Relaxed structures from a DFT study of one Zn atom on free-standing graphene with a divacancy whose 4 rim atoms are replaced by O

They can include metastable forms and reference structures, such as a clean host or a free molecule. Learned potentials proposed many of the starting structures, and made any amorphous part.

A slab (C66O4Zn), relaxed in r2SCAN+rVV10:
71
Lattice="14.7285 0 0 -7.3642 12.7552 0 0 0 14" pbc="T T F"
C 11.682 0.3 5.615
O 1.856 0.408 5.596
C 4.271 0.369 5.624
C 6.746 0.356 5.634
C 9.219 0.352 5.631
C 11.745 1.724 5.617
O -0.578 1.813 5.589
C 1.838 1.787 5.61
C 4.294 1.795 5.632
C 6.76 1.774 5.644
C 9.237 1.763 5.637
C 0.625 2.487 5.603
C 3.064 2.496 5.624
C 5.523 2.485 5.643
C 7.993 2.475 5.645
C 10.483 2.452 5.629
C 12.946 2.49 5.605
C -1.82 3.885 5.605
C 0.627 3.904 5.605
C 3.069 3.909 5.626
C 5.527 3.903 5.645
C 7.989 3.892 5.645
C 10.457 3.876 5.627
C -0.596 4.618 5.599
C 1.848 4.615 5.613
C 4.302 4.61 5.635
C 6.757 4.603 5.646
C 9.218 4.597 5.635
C 11.67 4.597 5.614
C -3.068 6.022 5.608
C -0.613 6.027 5.597
C 1.838 6.032 5.609
C 4.295 6.025 5.63
C 6.749 6.018 5.639
C 9.209 6.015 5.628
C -1.847 6.743 5.599
C 0.613 6.74 5.6
C 3.067 6.734 5.617
C 5.524 6.726 5.633
C 7.975 6.732 5.631
C 10.43 6.737 5.615
C 3.06 8.149 5.613
C 5.514 8.144 5.625
C 7.958 8.141 5.622
C -4.308 8.162 5.61
C -1.856 8.162 5.599
C 0.605 8.155 5.6
C 4.293 8.849 5.618
C -3.095 8.883 5.604
C -0.627 8.867 5.6
C 1.834 8.856 5.607
C 6.735 8.855 5.621
C 9.181 8.874 5.613
C -5.585 10.269 5.606
C -3.121 10.307 5.607
C -0.631 10.283 5.609
C 1.839 10.274 5.612
C 4.298 10.262 5.615
C 6.737 10.271 5.612
O 7.94 10.946 5.6
C -4.383 11.035 5.607
C -1.875 10.996 5.613
C 0.602 10.985 5.616
C 3.068 10.964 5.615
C 5.524 10.972 5.612
C -1.857 12.407 5.625
C 0.616 12.403 5.628
C 3.091 12.39 5.621
O 5.506 12.351 5.602
C -4.32 12.459 5.61
Zn 0.023 0.063 8.411

A slab (C66O4Zn), relaxed in r2SCAN+rVV10:
71
Lattice="14.7285 0 0 -7.3642 12.7552 0 0 0 14" pbc="T T F"
C 6.747 0.35 5.596
C 9.22 0.346 5.6
C 11.683 0.293 5.598
O 1.857 0.402 5.583
C 4.272 0.362 5.594
C 11.746 1.717 5.603
O -0.576 1.806 5.596
C 1.839 1.781 5.608
C 4.295 1.788 5.608
C 6.762 1.767 5.605
C 9.238 1.756 5.605
C 10.485 2.446 5.608
C 0.627 2.481 5.614
C 3.065 2.49 5.62
C 5.524 2.479 5.614
C 7.995 2.469 5.61
C 12.948 2.484 5.606
C -1.818 3.879 5.615
C 0.628 3.897 5.63
C 3.071 3.903 5.637
C 5.529 3.897 5.627
C 7.99 3.886 5.618
C 10.459 3.87 5.613
C -0.595 4.612 5.625
C 1.849 4.608 5.642
C 4.303 4.604 5.639
C 6.759 4.597 5.626
C 9.219 4.59 5.617
C 11.671 4.591 5.615
C -3.067 6.016 5.613
C -0.611 6.021 5.626
C 1.839 6.026 5.646
C 4.297 6.018 5.648
C 6.75 6.012 5.632
C 9.211 6.009 5.617
C -1.846 6.737 5.615
C 0.614 6.734 5.635
C 3.068 6.728 5.649
C 5.525 6.72 5.642
C 7.976 6.725 5.622
C 10.431 6.731 5.61
C 0.606 8.149 5.625
C 3.061 8.143 5.64
C 5.516 8.138 5.636
C 7.959 8.135 5.615
C -4.307 8.155 5.602
C -1.855 8.156 5.606
C 1.836 8.85 5.627
C 4.294 8.843 5.634
C 6.736 8.849 5.62
C -3.094 8.876 5.597
C -0.626 8.86 5.61
C 9.183 8.867 5.601
C -5.583 10.262 5.59
C -3.12 10.3 5.59
C -0.63 10.277 5.6
C 1.841 10.268 5.612
C 4.299 10.256 5.619
C 6.738 10.265 5.605
O 7.941 10.94 5.582
C -4.382 11.029 5.587
C -1.874 10.99 5.591
C 0.603 10.979 5.601
C 3.069 10.958 5.609
C 5.525 10.965 5.607
O 5.508 12.345 5.59
C -1.856 12.401 5.592
C 0.617 12.397 5.597
C 3.092 12.384 5.601
C -4.319 12.453 5.588
Zn 7.363 12.724 8.418

A slab (C66O4Zn), relaxed in r2SCAN+rVV10:
71
Lattice="14.7285 0 0 -7.3642 12.7552 0 0 0 14" pbc="T T F"
C 11.682 0.298 5.608
O 1.856 0.406 5.596
C 4.271 0.367 5.633
C 6.746 0.354 5.647
C 9.219 0.35 5.636
C 11.745 1.722 5.6
O -0.578 1.812 5.579
C 1.838 1.786 5.603
C 4.294 1.793 5.628
C 6.76 1.772 5.637
C 9.237 1.761 5.623
C 0.625 2.486 5.593
C 3.064 2.495 5.615
C 5.523 2.483 5.629
C 7.993 2.474 5.623
C 10.483 2.45 5.605
C 12.946 2.488 5.588
C -1.82 3.884 5.587
C 0.627 3.902 5.594
C 3.069 3.908 5.611
C 5.527 3.901 5.615
C 7.989 3.891 5.606
C 10.457 3.874 5.595
C -0.596 4.616 5.589
C 1.847 4.613 5.603
C 4.302 4.608 5.611
C 6.757 4.602 5.604
C 9.218 4.595 5.595
C 11.67 4.596 5.591
C -3.068 6.02 5.592
C -0.613 6.026 5.597
C 1.838 6.031 5.607
C 4.295 6.023 5.606
C 6.749 6.017 5.593
C 9.209 6.014 5.589
C -1.848 6.742 5.598
C 0.613 6.739 5.608
C 3.066 6.732 5.61
C 5.523 6.725 5.598
C 7.974 6.73 5.586
C 10.43 6.735 5.591
C 3.06 8.147 5.617
C 5.514 8.142 5.597
C 7.958 8.139 5.583
C -4.308 8.16 5.593
C -1.856 8.161 5.61
C 0.604 8.154 5.622
C 4.292 8.848 5.61
C -3.095 8.881 5.607
C -0.627 8.865 5.625
C 1.834 8.854 5.627
C 6.735 8.853 5.588
C 9.181 8.872 5.587
C -5.585 10.267 5.591
C -3.122 10.305 5.62
C -0.632 10.282 5.639
C 1.839 10.272 5.636
C 4.298 10.261 5.614
C 6.736 10.27 5.59
O 7.939 10.944 5.579
C -4.383 11.034 5.609
C -1.875 10.995 5.638
C 0.601 10.983 5.644
C 3.068 10.962 5.629
C 5.523 10.97 5.6
O 5.506 12.349 5.593
C -1.857 12.405 5.644
C 0.616 12.401 5.647
C 3.09 12.388 5.628
C -4.32 12.457 5.616
Zn -0.003 0.003 8.421

A slab (C66O4Zn), relaxed in r2SCAN+rVV10:
71
Lattice="14.7285 0 0 -7.3642 12.7552 0 0 0 14" pbc="T T F"
Zn -0.001 0 6.926
C 9.213 0.338 7.023
C 11.64 0.32 7.005
C 4.287 0.382 7.016
C 6.749 0.36 7.028
O 1.852 0.472 6.978
C 11.75 1.719 7.012
O -0.519 1.841 6.981
C 4.321 1.798 7.027
C 6.774 1.773 7.035
C 9.243 1.756 7.028
C 1.878 1.872 7.017
C 3.105 2.528 7.033
C 5.546 2.484 7.04
C 8.01 2.47 7.039
C 10.483 2.45 7.026
C 12.906 2.513 7.009
C 0.68 2.563 7.018
C -1.815 3.905 7.024
C 10.465 3.871 7.037
C 0.635 3.954 7.035
C -0.606 4.642 7.032
C 9.23 4.582 7.049
C 11.678 4.607 7.036
C -3.065 6.026 7.044
C -0.624 6.047 7.044
C 10.427 6.73 7.048
C -1.854 6.754 7.044
C -4.316 8.149 7.042
C 7.967 8.114 7.049
C -1.868 8.174 7.042
C -3.103 8.885 7.037
C -0.644 8.875 7.042
C 9.176 8.851 7.036
C -5.545 10.242 7.018
C 4.257 10.227 7.04
C 6.682 10.192 7.032
C -3.122 10.305 7.028
C -0.649 10.285 7.034
C 1.815 10.271 7.036
C 5.483 10.884 7.027
O 7.88 10.915 6.995
C -4.389 11.037 7.016
C -1.882 10.999 7.027
C 0.587 10.983 7.031
C 3.04 10.958 7.028
O 5.51 12.283 6.986
C -4.279 12.435 7.006
C -1.852 12.418 7.024
C 0.612 12.396 7.027
C 3.074 12.373 7.016
C 3.084 3.928 7.053
C 5.542 3.902 7.058
C 8.005 3.881 7.051
C 1.857 4.637 7.053
C 4.317 4.617 7.064
C 6.77 4.594 7.062
C 1.837 6.049 7.061
C 4.299 6.021 7.073
C 6.756 6.004 7.069
C 9.215 6.001 7.054
C 3.062 6.735 7.069
C 5.524 6.707 7.074
C 7.985 6.709 7.06
C 0.606 6.752 7.053
C 3.044 8.139 7.063
C 5.504 8.119 7.067
C 0.591 8.161 7.051
C 4.277 8.828 7.061
C 6.726 8.802 7.053
C 1.819 8.854 7.051

A slab (C66O4Zn), relaxed in r2SCAN+rVV10:
71
Lattice="14.7285 0 0 -7.3642 12.7552 0 0 0 14" pbc="T T F"
O 0.043 1.87 5.93
C 0.864 2.527 6.727
O 1.949 0.443 7.197
C 1.984 1.838 7.221
C 0.665 3.887 7.223
Zn -0.596 1.076 7.522
C -0.601 4.546 7.457
C 1.856 4.606 7.521
C -4.293 12.462 7.515
C 3.131 2.518 7.597
C 3.093 3.927 7.641
C -0.622 5.973 7.582
C 0.597 6.711 7.638
C -4.386 11.04 7.623
C 4.287 0.37 7.685
C 4.324 1.797 7.739
C -1.835 3.823 7.724
C -3.082 6.002 7.724
C 1.832 6.017 7.672
C -1.855 6.707 7.674
C -1.866 8.135 7.706
C 0.586 8.128 7.738
C -4.321 8.159 7.728
C -0.643 8.843 7.741
C -3.104 8.869 7.709
C -5.589 10.282 7.699
C -3.128 10.297 7.696
C 4.305 4.624 7.801
C 11.661 4.575 7.787
C 4.291 6.035 7.836
C 9.194 6.024 7.842
C 3.054 6.727 7.798
C 10.418 6.732 7.764
C 7.947 8.156 7.822
C 1.811 8.837 7.833
C 9.17 8.885 7.751
C -0.649 10.263 7.801
C -1.885 10.983 7.76
O 7.922 10.972 7.772
C -1.862 12.396 7.8
C 6.727 0.349 7.904
C 6.744 1.771 7.927
C 5.53 2.493 7.866
C 5.526 3.913 7.878
C 7.971 3.901 7.946
C 10.429 3.881 7.915
C 6.748 4.617 7.918
C 9.199 4.608 7.91
C 6.74 6.034 7.893
C 5.515 6.739 7.88
C 7.964 6.745 7.858
C 3.042 8.141 7.852
C 5.502 8.156 7.883
C 4.272 8.851 7.898
C 6.723 8.866 7.854
C 1.811 10.255 7.907
C 4.269 10.263 7.943
C 6.719 10.285 7.854
C 0.575 10.968 7.892
C 5.501 10.962 7.934
C 9.169 0.346 8.019
C 9.181 1.761 8.013
C 12.862 2.44 7.978
C 7.96 2.481 7.971
C 10.404 2.463 8.008
C 3.033 10.952 7.971
C 0.584 12.389 7.951
C 3.036 12.378 8.035
O 5.457 12.367 7.992
C 11.58 0.327 8.07
C 11.642 1.752 8.062
